Relaxed point defects in AlTaO4 (C2/m)

Each is one defect in a periodic cell, named by the atoms that it adds and removes. Nearby atoms may have rearranged, and its site needn't be the most stable one. Unless it was free, the lattice is the bulk crystal's, which may come from another functional.

Ta in place of one O atom (Al16O63Ta17, charge +4, atomic moments summing to 0.8 μB), loosely relaxed in r2SCAN:
96
Lattice="1.9554 7.5567 -6.1536 1.9554 -7.5567 -6.1536 -10.176 0 -6.1407" pbc="T T T"
Al -4.463 -0.001 -16.595
O -6.228 -0.001 -16.14
Al -4.042 -2.093 -14.382
Al -4.041 2.092 -14.38
O -5.848 -1.869 -14.11
O -5.848 1.867 -14.111
Ta -6.454 -3.802 -13.978
O -0.541 -0.001 -14.042
Ta -6.454 3.801 -13.978
Ta -6.471 -0.001 -13.938
Ta -2.621 -0.001 -13.497
O -3.657 -1.44 -12.507
O 2.179 -0.001 -12.479
O -3.657 1.441 -12.508
O -6.6 -3.767 -12.18
O -6.6 3.765 -12.181
O -0.474 -1.97 -12.122
O -6.574 0 -12.144
O -0.473 1.968 -12.121
Ta -3.96 -5.665 -10.717
Ta 2.115 -0.001 -10.667
Ta -3.96 5.662 -10.717
O -4.449 -3.75 -10.63
Ta -3.961 -1.866 -10.611
Ta -3.961 1.864 -10.611
O -4.449 3.748 -10.63
O 1.615 -1.89 -10.459
O 1.615 1.888 -10.458
Al -6.459 -3.723 -10.404
O -4.488 -0.001 -10.422
Al -6.459 3.722 -10.405
Al -0.33 -1.897 -10.311
Al -6.447 -0.001 -10.349
Al -0.33 1.895 -10.311
O -6.048 -5.657 -10.11
O -8.25 -3.778 -10.051
O 0.005 -3.801 -10.061
O -6.05 -1.891 -10.134
O -2.173 -1.869 -10.085
O -8.249 -0.001 -10.074
O 0.047 -0.001 -10.123
O -6.05 1.889 -10.134
O -2.173 1.868 -10.086
O -8.25 3.777 -10.05
O 0.005 3.799 -10.061
O -6.048 5.655 -10.111
O -2.21 -5.655 -10.026
O -2.21 5.653 -10.026
O -4.11 -1.891 -8.481
O -4.11 1.89 -8.481
O 1.94 -3.792 -8.408
O -6.284 -3.717 -8.355
O -0.244 -1.868 -8.354
O -6.298 -0.001 -8.395
O 1.951 -0.001 -8.384
O -0.244 1.866 -8.354
O -6.284 3.716 -8.355
O 1.94 3.79 -8.408
O -0.323 -5.776 -8.306
O -4.168 -5.645 -8.341
O -4.169 5.642 -8.341
O -0.323 5.774 -8.306
Al -5.933 -1.856 -8.152
Al -5.933 1.854 -8.152
Al 0.143 -3.717 -8.127
Al 0.125 -0.001 -8.134
Al 0.143 3.716 -8.126
O -1.818 -3.728 -8.016
O -7.876 -1.894 -7.987
O -1.828 -0.001 -8.008
O -7.876 1.892 -7.986
O -1.818 3.727 -8.015
Ta -2.265 -5.579 -7.766
Ta -2.323 -1.86 -7.782
Ta -8.356 -0.001 -7.836
Ta -2.323 1.859 -7.782
Ta -2.265 5.578 -7.767
O 0.254 -3.786 -6.332
O -5.736 -1.807 -6.345
O 0.265 -0.001 -6.338
O -5.736 1.806 -6.345
O 0.255 3.784 -6.332
O -2.519 -1.88 -5.993
O -8.512 -0.001 -6.031
O -2.519 1.878 -5.993
Ta 0.126 -3.768 -4.529
Ta 0.133 -0.001 -4.542
Ta 0.126 3.766 -4.528
O -0.392 -1.884 -4.331
O -0.392 1.882 -4.331
Al -2.334 -1.873 -4.19
O -6.436 -0.001 -4.223
Al -2.334 1.871 -4.189
O -1.966 -0.001 -3.929
O 0.038 -0.001 -2.277
Al -1.691 -0.001 -1.972

Ta in place of one O atom (Al16O63Ta17, charge +6, atomic moments summing to 0.7 μB), loosely relaxed in r2SCAN:
96
Lattice="1.9554 7.5567 -6.1536 1.9554 -7.5567 -6.1536 -10.176 0 -6.1407" pbc="T T T"
Al -4.51 -0.001 -16.689
O -6.249 -0.001 -16.125
Al -3.913 -2.129 -14.265
Al -3.913 2.128 -14.265
O -5.724 -1.776 -14.052
O -0.29 -0.001 -14.15
O -5.724 1.774 -14.052
Ta -6.422 -3.766 -13.978
Ta -6.422 3.765 -13.978
Ta -6.557 -0.001 -13.915
Ta -2.092 -0.001 -12.923
O -3.576 -1.384 -12.506
O 2.186 -0.001 -12.507
O -3.576 1.384 -12.506
O -6.58 -3.765 -12.18
O -0.776 -1.552 -12.221
O -0.776 1.55 -12.221
O -6.579 3.763 -12.18
O -6.671 -0.001 -12.129
Ta -3.969 -5.688 -10.707
Ta 2.097 -0.001 -10.699
Ta -3.969 5.686 -10.707
O -4.487 -3.774 -10.597
Ta -4.01 -1.878 -10.598
O 1.521 -1.878 -10.584
Ta -4.01 1.876 -10.598
O 1.521 1.876 -10.584
O -4.488 3.773 -10.596
Al -6.46 -3.746 -10.392
Al -0.382 -1.865 -10.353
O -4.513 -0.001 -10.445
Al -0.382 1.863 -10.353
Al -6.46 3.745 -10.392
Al -6.474 -0.001 -10.347
O -0.01 -3.77 -10.107
O -6.07 -1.899 -10.129
O -2.215 -1.931 -10.071
O -8.271 -0.001 -10.079
O 0.005 -0.001 -10.115
O -6.07 1.897 -10.129
O -2.215 1.93 -10.071
O -0.01 3.768 -10.107
O -6.021 -5.734 -10.007
O -2.195 -5.606 -9.988
O -8.236 -3.852 -10.043
O -8.236 3.85 -10.043
O -2.195 5.605 -9.988
O -6.022 5.733 -10.007
O -4.137 -1.877 -8.49
O -4.137 1.875 -8.49
O 1.972 -3.692 -8.435
O -0.283 -1.866 -8.368
O -6.322 -0.001 -8.393
O 1.895 -0.001 -8.418
O -0.283 1.865 -8.368
O 1.972 3.69 -8.435
O -4.105 -5.813 -8.309
O -0.262 -5.721 -8.334
O -6.258 -3.722 -8.329
O -6.258 3.721 -8.329
O -0.261 5.72 -8.334
O -4.105 5.811 -8.309
Al 0.189 -3.661 -8.133
Al -5.956 -1.848 -8.137
Al 0.086 -0.001 -8.15
Al -5.956 1.846 -8.137
Al 0.189 3.659 -8.133
O -7.902 -1.917 -7.996
O -1.863 -0.001 -8.042
O -7.902 1.915 -7.995
Ta -2.185 -5.569 -7.884
O -1.836 -3.732 -7.877
Ta -8.386 -0.001 -7.883
O -1.835 3.731 -7.878
Ta -2.185 5.568 -7.884
Ta -2.353 -1.842 -7.78
Ta -2.353 1.841 -7.78
O 0.225 -0.001 -6.356
O 0.293 -3.78 -6.342
O -5.739 -1.837 -6.332
O -5.739 1.836 -6.332
O 0.294 3.779 -6.342
O -8.599 -0.001 -6.086
O -2.565 -1.837 -5.997
O -2.565 1.835 -5.997
Ta 0.115 -0.001 -4.56
Ta 0.14 -3.787 -4.541
Ta 0.14 3.784 -4.541
O -0.389 -1.905 -4.353
O -6.456 -0.001 -4.358
O -0.389 1.903 -4.353
Al -2.306 -1.891 -4.22
Al -2.306 1.89 -4.219
O -1.979 -0.001 -3.932
O 0.013 -0.001 -2.318
Al -1.709 -0.001 -1.997

Ta in place of one O atom (Al16O63Ta17, charge -2, atomic moments summing to 0.7 μB), loosely relaxed in r2SCAN:
96
Lattice="1.9554 7.5567 -6.1536 1.9554 -7.5567 -6.1536 -10.176 0 -6.1407" pbc="T T T"
Al -4.399 -0.006 -16.549
O -6.125 -0.01 -16.076
Al -4.07 -2.145 -14.411
Al -4.069 2.122 -14.408
O -5.961 -1.991 -14.192
O -5.953 1.977 -14.215
O 0.3 0.002 -14.081
Ta -6.491 -3.817 -13.992
Ta -6.482 3.802 -13.995
Ta -5.867 -0.011 -13.86
Ta -3.199 -0.031 -13.267
O -3.659 -2.058 -12.595
O -3.755 1.984 -12.567
O 2.337 0.002 -12.331
O -6.621 -3.792 -12.187
O -6.611 3.77 -12.19
O -0.463 -1.932 -12.11
O -6.502 0.033 -12.123
O -0.464 1.938 -12.106
Ta -3.916 -1.705 -10.753
Ta -3.99 -5.612 -10.704
Ta -3.911 1.729 -10.702
Ta -3.985 5.615 -10.703
O -4.444 -3.731 -10.568
O -4.438 3.726 -10.558
O 1.618 -1.899 -10.456
Ta 2.195 -0.001 -10.455
O 1.626 1.902 -10.451
Al -6.404 -3.676 -10.413
Al -6.473 0.006 -10.356
Al -6.418 3.674 -10.413
Al -0.341 -1.867 -10.311
Al -0.329 1.874 -10.306
O -6.06 -5.614 -10.168
O -6.057 -1.853 -10.172
O -6.064 5.6 -10.173
O -0.017 -3.784 -10.111
O -8.257 -3.716 -10.096
O -8.281 -0.002 -10.054
O -4.576 0.012 -10.105
O 0.023 0.005 -10.092
O -6.065 1.861 -10.148
O -8.265 3.719 -10.095
O -0.009 3.787 -10.109
O -2.214 -5.692 -10.032
O -2.167 -1.846 -10.049
O -2.154 1.87 -10.044
O -2.206 5.69 -10.043
O -4.213 -5.8 -8.41
O 1.898 -3.827 -8.426
O -6.297 -3.675 -8.438
O -4.115 -1.89 -8.423
O -0.242 -1.905 -8.356
O 2.007 -0.007 -8.449
O -4.108 1.907 -8.421
O -6.311 3.664 -8.438
O 1.906 3.827 -8.424
O -4.202 5.797 -8.449
O -0.25 -5.665 -8.342
O -6.352 -0.003 -8.331
O -0.24 1.911 -8.349
O -0.25 5.67 -8.34
Al -5.923 -1.845 -8.17
Al -5.927 1.842 -8.167
Al 0.068 -3.794 -8.147
Al 0.227 -0.002 -8.128
Al 0.074 3.803 -8.145
O -1.879 -3.789 -8.002
O -7.899 -1.874 -8.005
O -1.813 0.005 -7.966
O -7.905 1.861 -8
O -1.875 3.796 -7.994
Ta -2.352 -5.736 -7.759
Ta -2.332 -1.89 -7.802
Ta -8.409 -0.007 -7.806
Ta -2.324 1.898 -7.79
Ta -2.356 5.744 -7.763
O -5.78 -1.881 -6.354
O -5.775 1.87 -6.353
O 0.25 -3.77 -6.339
O 0.28 0.002 -6.322
O 0.252 3.774 -6.338
O -2.494 -1.893 -5.989
O -8.566 -0.008 -6.006
O -2.499 1.896 -5.981
Ta 0.114 -3.776 -4.537
Ta 0.096 0.002 -4.527
Ta 0.105 3.78 -4.536
O -6.456 -0.002 -4.379
O -0.39 -1.885 -4.338
O -0.393 1.888 -4.337
Al -2.338 -1.865 -4.171
Al -2.343 1.867 -4.162
O -1.959 0.001 -3.979
O -0.027 -0.002 -2.263
Al -1.78 -0.001 -1.83

Ta in place of one Al atom (Al15O64Ta17, charge +2), loosely relaxed in r2SCAN:
96
Lattice="1.9554 7.5567 -6.1536 1.9554 -7.5567 -6.1536 -10.176 0 -6.1407" pbc="T T T"
Ta -4.495 0.001 -16.559
O -6.367 -0.002 -16.195
O -4.331 0.003 -14.452
Al -3.942 -1.935 -14.208
O 0.137 0 -14.155
Al -3.942 1.933 -14.204
O -5.901 -1.874 -14.119
O -5.902 1.874 -14.118
Ta -6.419 -3.77 -13.937
Ta -6.464 -0.001 -13.891
Ta -6.42 3.771 -13.937
O 2.221 0 -12.484
O -3.788 -1.908 -12.435
O -3.787 1.909 -12.433
O -6.551 -3.778 -12.13
O -0.498 -1.887 -12.132
O -6.598 -0.001 -12.106
O -0.498 1.886 -12.132
O -6.55 3.78 -12.129
Ta -3.883 -5.613 -10.654
Ta 1.972 0 -10.698
Ta -3.884 5.612 -10.653
Ta -3.943 -1.882 -10.63
Ta -3.943 1.88 -10.628
O -4.465 -3.775 -10.459
O 1.596 -1.895 -10.475
O -4.453 0 -10.479
O 1.597 1.894 -10.475
O -4.467 3.774 -10.457
Al -6.417 -3.707 -10.326
Al -0.358 -1.926 -10.32
Al -6.385 -0.001 -10.318
Al -0.357 1.925 -10.321
Al -6.417 3.707 -10.325
O -6.043 -5.65 -10.109
O -2.128 -5.638 -10.066
O 0.036 -3.787 -10.098
O -6.041 -1.876 -10.088
O -8.234 -0.001 -10.062
O -0.003 0 -10.12
O -6.042 1.875 -10.087
O 0.036 3.786 -10.098
O -2.128 5.638 -10.066
O -6.042 5.65 -10.099
O -8.223 -3.78 -10.039
O -2.161 -1.905 -10.045
O -2.16 1.905 -10.044
O -8.222 3.78 -10.039
O -4.099 -5.682 -8.423
O -0.224 -5.674 -8.35
O -6.282 -3.78 -8.351
O 1.973 -3.773 -8.394
O -4.094 -1.887 -8.39
O -0.225 -1.89 -8.358
O -6.28 0 -8.362
O 1.946 0 -8.398
O -4.094 1.886 -8.389
O -0.225 1.89 -8.358
O 1.973 3.773 -8.394
O -4.097 5.681 -8.421
O -0.224 5.674 -8.351
O -6.283 3.776 -8.35
Al 0.149 -3.78 -8.122
Al -5.903 -1.89 -8.111
Al 0.122 0 -8.137
Al -5.904 1.889 -8.11
Al 0.149 3.78 -8.121
O -1.804 -3.784 -7.974
O -7.867 -1.882 -7.963
Ta -8.368 0 -7.979
O -1.811 0 -7.986
O -7.869 1.881 -7.96
O -1.804 3.784 -7.973
Ta -2.298 -5.666 -7.775
Ta -2.297 -1.89 -7.778
Ta -2.297 1.891 -7.777
Ta -2.298 5.667 -7.775
O 0.304 -3.782 -6.314
O -5.76 -1.898 -6.303
O 0.286 0 -6.338
O -5.759 1.895 -6.303
O 0.304 3.783 -6.314
O -8.633 -0.007 -6.093
O -2.432 -1.891 -5.977
O -2.432 1.89 -5.977
Ta 0.12 0 -4.551
Ta 0.157 -3.777 -4.514
Ta 0.157 3.776 -4.514
O -6.352 -0.001 -4.357
O -0.33 -1.889 -4.322
O -0.329 1.889 -4.321
Al -2.271 -1.898 -4.173
Al -2.27 1.898 -4.173
O -1.925 0 -3.969
O -0.003 0 -2.281
Al -1.829 0 -1.993

Ta in place of one Al atom (Al15O64Ta17, charge +1, atomic moments summing to 0.8 μB), loosely relaxed in r2SCAN:
96
Lattice="1.9554 7.5567 -6.1536 1.9554 -7.5567 -6.1536 -10.176 0 -6.1407" pbc="T T T"
Ta -4.481 0 -16.577
O -6.379 -0.001 -16.207
O -4.325 0.001 -14.438
Al -3.947 -1.931 -14.217
O 0.134 0 -14.156
Al -3.947 1.93 -14.216
O -5.902 -1.881 -14.123
O -5.902 1.881 -14.122
Ta -6.414 -3.777 -13.934
Ta -6.447 0 -13.916
Ta -6.414 3.778 -13.934
O 2.225 0 -12.495
O -3.791 -1.908 -12.438
O -3.79 1.909 -12.438
O -6.542 -3.779 -12.124
O -0.494 -1.887 -12.132
O -6.581 -0.001 -12.124
O -0.494 1.886 -12.132
O -6.543 3.78 -12.124
Ta -3.912 -5.621 -10.651
Ta 1.988 -0.001 -10.703
Ta -3.913 5.621 -10.65
Ta -3.94 -1.878 -10.635
Ta -3.94 1.877 -10.634
O 1.591 -1.907 -10.468
O -4.457 0 -10.478
O 1.592 1.906 -10.467
O -4.448 -3.758 -10.45
O -4.448 3.757 -10.449
Al -6.408 -3.714 -10.317
Al -0.35 -1.921 -10.321
Al -6.391 0 -10.33
Al -0.35 1.921 -10.321
Al -6.408 3.713 -10.317
O -6.01 -5.607 -10.07
O -2.142 -5.63 -10.057
O 0.029 -3.788 -10.097
O -6.039 -1.875 -10.091
O -8.238 0 -10.091
O -0.003 0 -10.113
O -6.04 1.875 -10.091
O 0.03 3.787 -10.097
O -6.01 5.608 -10.067
O -2.142 5.63 -10.057
O -8.22 -3.78 -10.042
O -2.156 -1.897 -10.044
O -2.156 1.897 -10.043
O -8.22 3.779 -10.042
O -4.094 -5.664 -8.397
O -0.224 -5.673 -8.354
O 1.973 -3.783 -8.395
O -4.096 -1.876 -8.387
O -0.225 -1.892 -8.354
O -6.287 0 -8.372
O 1.948 -0.001 -8.395
O -4.096 1.875 -8.387
O -0.225 1.891 -8.354
O 1.973 3.783 -8.395
O -4.094 5.664 -8.396
O -0.224 5.673 -8.354
O -6.281 -3.767 -8.336
O -6.281 3.766 -8.336
Al 0.151 -3.782 -8.122
Al -5.911 -1.883 -8.11
Al 0.128 0 -8.142
Al -5.911 1.883 -8.11
Al 0.151 3.781 -8.122
O -1.802 -3.78 -7.969
O -7.866 -1.891 -7.98
Ta -8.38 0 -7.977
O -1.811 0 -7.985
O -7.868 1.891 -7.977
O -1.802 3.78 -7.969
Ta -2.299 -5.666 -7.78
Ta -2.299 -1.889 -7.781
Ta -2.299 1.89 -7.781
Ta -2.299 5.666 -7.78
O 0.305 -3.782 -6.315
O -5.77 -1.885 -6.303
O 0.276 0 -6.344
O -5.768 1.885 -6.303
O 0.306 3.782 -6.315
O -8.647 -0.003 -6.128
O -2.443 -1.891 -5.98
O -2.443 1.89 -5.98
Ta 0.114 -0.001 -4.553
Ta 0.159 -3.779 -4.511
Ta 0.159 3.778 -4.511
O -0.342 -1.89 -4.329
O -6.308 0 -4.288
O -0.342 1.889 -4.329
Al -2.286 -1.899 -4.174
Al -2.286 1.898 -4.174
O -1.941 0 -3.974
O -0.014 -0.001 -2.307
Al -1.83 0 -1.997

Al in place of one Ta atom (Al33O128Ta31, charge -2), loosely relaxed in r2SCAN:
192
Lattice="12.1314 7.5567 -0.0129 -12.1314 7.5567 0.0129 8.2206 0 12.2943" pbc="T T T"
O 1.672 3.783 0.16
O -4.412 5.674 0.169
O 7.712 5.664 0.158
O -10.416 7.557 0.178
O 1.673 7.557 0.154
O -4.412 9.44 0.169
O 7.712 9.45 0.158
O 1.672 11.331 0.16
Ta -1.804 3.772 1.647
Ta 4.264 5.669 1.632
Ta -1.807 7.557 1.647
Ta 4.264 9.444 1.632
Ta -1.804 11.342 1.647
Ta -7.876 5.667 1.65
Ta 10.382 7.557 1.721
Ta -7.876 9.447 1.65
O 3.77 3.784 1.824
O -2.315 5.67 1.83
O 9.816 5.655 1.801
O -8.342 7.557 1.833
O 3.762 7.557 1.825
O -2.315 9.443 1.83
O 9.817 9.459 1.801
O 3.771 11.33 1.824
Al 1.813 3.77 1.978
Al -4.258 5.665 1.985
Al 7.887 5.686 1.971
Al -10.311 7.557 2.017
Al 1.812 7.557 1.97
Al -4.258 9.449 1.985
Al 7.887 9.427 1.971
Al 1.813 11.343 1.978
O 2.193 1.895 2.171
O -3.896 3.782 2.205
O -0.009 3.783 2.226
O 2.18 5.665 2.192
O 6.056 5.67 2.237
O -3.896 7.557 2.208
O -0.011 7.557 2.232
O 8.232 7.557 2.214
O 12.169 7.557 2.18
O 2.181 9.449 2.192
O 6.056 9.443 2.237
O -3.896 11.332 2.205
O -0.008 11.33 2.226
O 2.194 13.218 2.171
O -6.078 5.664 2.258
O -6.079 9.449 2.258
O 10.256 7.557 3.838
O 4.106 1.89 3.904
O -1.947 3.774 3.895
O 1.925 3.76 3.938
O 4.118 5.665 3.901
O 7.999 5.661 3.947
O -1.946 7.557 3.905
O 1.93 7.557 3.94
O 14.1 7.557 3.903
O 4.118 9.448 3.901
O 7.999 9.453 3.947
O -1.947 11.339 3.895
O 1.925 11.354 3.938
O 4.106 13.223 3.904
O -4.141 5.669 3.958
O -4.141 9.444 3.957
Al 2.237 1.821 4.179
Al 8.369 3.779 4.161
Al 2.279 5.652 4.168
Al -3.77 7.557 4.183
Al 8.486 7.557 4.161
Al 2.279 9.461 4.168
Al 8.368 11.335 4.161
Al 2.237 13.293 4.179
O 0.313 1.845 4.295
O 6.408 3.777 4.318
O 0.347 5.654 4.32
O -5.727 7.557 4.33
O 6.412 7.557 4.319
O 0.347 9.46 4.32
O 6.408 11.337 4.318
O 0.314 13.268 4.295
Ta 5.893 1.891 4.505
Ta -0.144 3.686 4.504
Ta 5.92 5.679 4.499
Ta -0.143 7.557 4.509
Al 11.967 7.557 4.511
Ta 5.92 9.434 4.499
Ta -0.144 11.428 4.504
Ta 5.893 13.222 4.505
O 2.468 1.901 5.985
O 8.511 3.769 5.977
O 2.456 5.665 5.981
O -3.625 7.556 5.998
O 8.511 7.556 5.975
O 2.456 9.447 5.981
O 8.511 11.344 5.977
O 2.468 13.212 5.985
O 11.915 7.557 6.228
O 5.769 1.886 6.316
O -0.285 3.773 6.316
O 5.776 5.667 6.31
O -0.289 7.557 6.317
O 5.776 9.447 6.31
O -0.285 11.341 6.316
O 5.769 13.229 6.316
Ta 2.301 1.88 7.778
Ta 8.372 3.778 7.78
Ta 2.307 5.664 7.783
Ta -3.767 7.557 7.805
Ta 8.379 7.557 7.772
Ta 2.307 9.45 7.783
Ta 8.372 11.336 7.78
Ta 2.301 13.234 7.778
Al 11.965 7.557 7.934
O 7.871 1.89 7.981
O 1.814 3.782 7.985
O 7.874 5.667 7.973
O 1.808 7.557 7.98
O 13.983 7.557 7.999
O 7.873 9.447 7.973
O 1.814 11.332 7.985
O 7.871 13.224 7.981
Al 5.915 1.885 8.129
Al -0.141 3.77 8.114
Al 5.922 5.668 8.118
Al -0.145 7.557 8.122
Al 5.922 9.445 8.118
Al -0.141 11.343 8.114
Al 5.915 13.229 8.129
O 6.289 3.779 8.35
O 12.366 5.665 8.342
O 6.289 7.557 8.347
O 12.366 9.449 8.343
O 6.289 11.335 8.35
O 4.096 1.898 8.4
O 10.164 3.776 8.38
O 0.227 5.668 8.354
O 4.101 5.67 8.391
O -5.841 7.557 8.378
O -1.969 7.557 8.397
O 10.164 7.557 8.377
O 0.227 9.446 8.354
O 4.101 9.444 8.391
O 10.164 11.337 8.38
O 4.096 13.216 8.4
O 8.233 3.777 10.05
O 8.235 7.557 10.044
O 8.233 11.336 10.049
O 6.042 1.892 10.102
O 12.106 3.78 10.084
O 2.168 5.671 10.057
O 6.043 5.669 10.092
O 14.296 5.662 10.054
O -3.897 7.557 10.078
O -0.02 7.557 10.098
O 12.097 7.557 10.091
O 2.167 9.442 10.057
O 6.043 9.445 10.092
O 14.296 9.451 10.054
O 12.106 11.333 10.084
O 6.042 13.221 10.102
Al 6.411 3.778 10.326
Al 0.345 5.663 10.325
Al 12.473 5.687 10.298
Al 6.416 7.557 10.32
Al 0.345 9.45 10.325
Al 12.473 9.427 10.298
Al 6.411 11.336 10.326
O 10.518 5.663 10.447
Al 18.545 7.557 10.363
O 10.518 9.45 10.447
O 4.458 3.781 10.471
O -1.606 5.667 10.467
O 4.461 7.557 10.466
O 16.584 7.557 10.459
O -1.606 9.446 10.467
O 4.458 11.332 10.471
Ta 10.041 7.557 10.639
Ta 10.031 3.778 10.651
Ta 3.959 5.667 10.66
Ta 16.086 5.67 10.652
Ta -2.099 7.557 10.676
Ta 3.958 9.446 10.66
Ta 16.086 9.444 10.652
Ta 10.031 11.335 10.651
O 6.558 3.796 12.13
O 0.494 5.659 12.134
O 12.614 5.67 12.118
O 6.554 7.556 12.131
O 12.614 9.443 12.118
O 0.494 9.453 12.134
O 6.558 11.317 12.13
O 18.674 7.557 12.16
